Relaxed structures: Im-3m Na(110) on I41md NbP(101)

8 cells of Na(110) on 5 of NbP(101), with [1-1-2] along [1-5-1]; the film is strained by +0.4% and −0.4% in the plane and +0.3% along its normal. The learned potential PET-MAD placed the film on the substrate, for up to three pairs of terminations. DFT then relaxed up to 6 Å on each side of the interface, with the rest of the substrate held and the rest of the film rigid, and the same atoms of each slab alone.

The interface (Na32Nb40P40), relaxed in r2SCAN+rVV10:
112
Lattice="-8.3358 -5.9381 0 8.3358 -5.9381 0 0 0 35.84" pbc="T T F"
Nb -6.669 -6.092 6.777
Nb -3.335 -6.092 6.777
Nb 0 -6.092 6.777
Nb 3.334 -6.092 6.777
Nb 6.668 -6.092 6.777
Nb 0.003 -9.603 7.466
Nb -4.998 -3.665 7.466
Nb -1.664 -3.665 7.466
Nb 1.67 -3.665 7.466
Nb 5.004 -3.665 7.466
P -5 -7.694 7.732
P -1.666 -7.694 7.732
P 1.668 -7.694 7.732
P 5.003 -7.694 7.732
P 0.001 -1.756 7.732
P -6.668 -4.901 8.824
P -3.333 -4.901 8.824
P 0.001 -4.901 8.824
P 3.335 -4.901 8.824
P 6.669 -4.901 8.824
Nb -3.333 -7.252 9.727
Nb 0.001 -7.252 9.727
Nb 3.336 -7.252 9.727
Nb -1.666 -1.313 9.727
Nb 1.668 -1.313 9.727
Nb 0.002 -10.429 10.625
Nb -5 -4.49 10.625
Nb -1.665 -4.49 10.625
Nb 1.669 -4.49 10.625
Nb 5.003 -4.49 10.625
P -1.668 -8.581 11.101
P 1.667 -8.581 11.101
P -3.335 -2.643 11.101
P 0 -2.643 11.101
P 3.334 -2.643 11.101
P -6.669 -5.908 11.912
P -3.334 -5.908 11.912
P 0 -5.908 11.912
P 3.334 -5.908 11.912
P 6.669 -5.908 11.912
Nb -3.334 -8.206 12.977
Nb 0 -8.206 12.977
Nb 3.334 -8.206 12.977
Nb -1.667 -2.268 12.977
Nb 1.667 -2.268 12.977
Nb 0 -11.407 13.784
Nb -5 -5.469 13.784
Nb -1.663 -5.469 13.787
Nb 1.667 -5.464 13.79
Nb 4.998 -5.469 13.787
P -1.665 -9.572 14.329
P 1.667 -9.571 14.331
P -3.336 -3.634 14.329
P 0.001 -3.63 14.335
P 3.334 -3.63 14.335
P -6.668 -6.848 15.086
P -3.331 -6.847 15.087
P 0.012 -6.844 15.106
P 3.322 -6.844 15.105
P 6.666 -6.847 15.087
Nb -3.329 -9.105 16.227
Nb -0.001 -9.11 16.236
Nb 3.335 -9.11 16.236
Nb -1.672 -3.166 16.229
Nb 1.667 -3.163 16.244
Nb -5.003 -6.358 16.929
Nb -1.673 -6.374 16.939
Nb 5.007 -6.374 16.938
Nb 0.002 -0.42 16.929
Nb 1.667 -6.373 16.992
P -1.671 -10.506 17.558
P 1.667 -10.496 17.569
P -3.331 -4.568 17.555
P -0.013 -4.541 17.555
P 3.349 -4.542 17.553
P -3.376 -7.721 18.28
P -0.025 -7.731 18.297
P 3.36 -7.73 18.297
P -1.626 -1.78 18.281
P 1.667 -1.74 18.289
Na 1.677 -3.957 19.838
Na -1.825 -9.079 20.025
Na -1.164 -5.783 19.992
Na 4.532 -5.787 19.983
Na -3.175 -3.148 20.023
Na 1.668 -8.978 20.06
Na -4.896 -6.272 20.126
Na -0.099 -0.333 20.126
Na 1.668 -6.205 23.044
Na -0.453 -3.278 23.049
Na 3.791 -3.28 23.051
Na -0.387 -9.245 23.267
Na -6.666 -6.196 23.307
Na -2.539 -6.194 23.252
Na 5.876 -6.194 23.254
Na -4.612 -3.306 23.268
Na -2.499 -9.196 26.081
Na 1.668 -9.196 26.081
Na -4.583 -6.227 26.081
Na -0.416 -6.227 26.081
Na 3.752 -6.227 26.081
Na 7.92 -6.227 26.081
Na -2.499 -3.258 26.081
Na 1.668 -3.258 26.081
Na -0.415 -9.192 29.045
Na 3.752 -9.192 29.045
Na -6.667 -6.223 29.045
Na -2.499 -6.223 29.045
Na 1.669 -6.223 29.045
Na 5.836 -6.223 29.045
Na -0.415 -3.254 29.045
Na 3.752 -3.254 29.045

The strained slab of Im-3m Na(110) alone (Na32), relaxed in r2SCAN+rVV10:
32
Lattice="-8.3358 -5.9381 0 8.3358 -5.9381 0 0 0 22.4" pbc="T T F"
Na -2.488 -9.164 6.792
Na 1.666 -9.119 6.81
Na -4.588 -6.202 6.793
Na -0.428 -6.17 6.788
Na 3.761 -6.17 6.787
Na 7.922 -6.202 6.79
Na -2.513 -3.226 6.799
Na 1.666 -3.219 6.795
Na -0.421 -9.188 9.712
Na 3.749 -9.191 9.711
Na -6.672 -6.215 9.706
Na -2.501 -6.22 9.704
Na 1.666 -6.222 9.689
Na 5.831 -6.222 9.704
Na -0.417 -3.25 9.702
Na 3.751 -3.249 9.699
Na -2.501 -9.195 12.629
Na 1.667 -9.195 12.629
Na -4.585 -6.226 12.629
Na -0.417 -6.226 12.629
Na 3.751 -6.226 12.629
Na 7.918 -6.226 12.629
Na -2.501 -3.257 12.629
Na 1.667 -3.257 12.629
Na -0.417 -9.191 15.593
Na 3.751 -9.191 15.593
Na -6.669 -6.222 15.593
Na -2.501 -6.222 15.593
Na 1.667 -6.222 15.593
Na 5.835 -6.221 15.593
Na -0.417 -3.252 15.593
Na 3.751 -3.253 15.593

The interface (Na32Nb40P40), relaxed in r2SCAN+rVV10:
112
Lattice="-8.3358 -5.9381 0 8.3358 -5.9381 0 0 0 38.4" pbc="T T F"
P -1.679 -10.108 7.666
P 1.655 -10.108 7.666
P -3.346 -4.17 7.666
P -0.012 -4.17 7.666
P 3.323 -4.17 7.666
Nb -6.665 -6.245 8.87
Nb -3.331 -6.245 8.87
Nb 0.003 -6.245 8.87
Nb 3.337 -6.245 8.87
Nb 6.672 -6.245 8.87
Nb 0 -9.576 9.515
Nb -5.002 -3.638 9.515
Nb -1.667 -3.638 9.515
Nb 1.667 -3.638 9.515
Nb 5.002 -3.638 9.515
P -5 -7.706 10.018
P -1.666 -7.706 10.018
P 1.669 -7.706 10.018
P 5.003 -7.706 10.018
P 0.002 -1.768 10.018
P -6.67 -4.957 10.902
P -3.336 -4.957 10.902
P -0.001 -4.957 10.902
P 3.333 -4.957 10.902
P 6.667 -4.957 10.902
Nb -3.333 -7.276 11.932
Nb 0.001 -7.276 11.932
Nb 3.336 -7.276 11.932
Nb -1.666 -1.338 11.932
Nb 1.668 -1.338 11.932
Nb 0.002 -10.465 12.744
Nb -5 -4.527 12.744
Nb -1.665 -4.527 12.744
Nb 1.669 -4.527 12.744
Nb 5.003 -4.527 12.744
P -1.667 -8.643 13.268
P 1.667 -8.643 13.268
P -3.334 -2.705 13.268
P 0 -2.705 13.268
P 3.334 -2.705 13.268
P -6.669 -5.908 14.069
P -3.334 -5.908 14.069
P 0 -5.908 14.069
P 3.334 -5.908 14.069
P 6.669 -5.908 14.069
Nb -3.333 -8.202 15.148
Nb -0.008 -8.203 15.14
Nb 3.331 -8.204 15.13
Nb -1.663 -2.265 15.13
Nb 1.676 -2.265 15.14
Nb 0 -11.418 15.941
Nb -5 -5.483 15.942
Nb -1.668 -5.483 15.942
Nb 1.668 -5.48 15.941
Nb 5.002 -5.477 15.943
P -3.334 -3.644 16.448
P -1.677 -9.582 16.485
P 1.658 -9.582 16.456
P 0.01 -3.644 16.456
P 3.346 -3.644 16.485
P -6.656 -6.864 17.289
P -3.333 -6.868 17.312
P -0.012 -6.864 17.29
P 3.33 -6.865 17.273
P 6.673 -6.866 17.273
Nb -0.006 -9.154 18.315
Nb 3.33 -9.143 18.281
Nb -1.662 -3.205 18.281
Nb 1.674 -3.215 18.313
Nb -3.334 -9.161 18.371
Nb 5.001 -6.361 19.001
Nb 1.661 -6.331 19.006
Nb -5.002 -6.238 19.023
Nb -1.666 -6.234 19.023
Nb 0.007 -0.395 19.006
P -1.66 -10.536 19.711
P 1.648 -10.445 19.681
P 3.328 -4.596 19.71
P 0.021 -4.503 19.685
P -3.335 -4.443 19.723
Na -0.841 -8.415 21.443
Na 2.462 -2.485 21.44
Na 3.125 -8.599 21.47
Na -1.47 -2.662 21.473
Na -3.352 -5.996 22.105
Na 4.995 -5.044 22.065
Na -7.673 -5.495 22.165
Na 0.996 -5.512 22.165
Na -3.341 -8.572 24.836
Na 0.832 -8.591 24.817
Na -3.35 -2.686 24.802
Na 0.813 -2.653 24.817
Na -5.452 -5.636 24.993
Na -1.241 -5.629 24.985
Na 2.955 -5.64 25.035
Na 7.027 -5.644 25.034
Na -1.262 -8.638 27.811
Na 2.906 -8.638 27.811
Na -7.514 -5.669 27.811
Na -3.346 -5.669 27.811
Na 0.822 -5.669 27.811
Na 4.99 -5.669 27.811
Na -1.262 -2.7 27.811
Na 2.906 -2.7 27.811
Na -3.346 -8.634 30.776
Na 0.822 -8.634 30.776
Na -5.43 -5.665 30.776
Na -1.262 -5.665 30.776
Na 2.906 -5.665 30.776
Na 7.074 -5.665 30.776
Na -3.346 -2.696 30.776
Na 0.822 -2.696 30.776
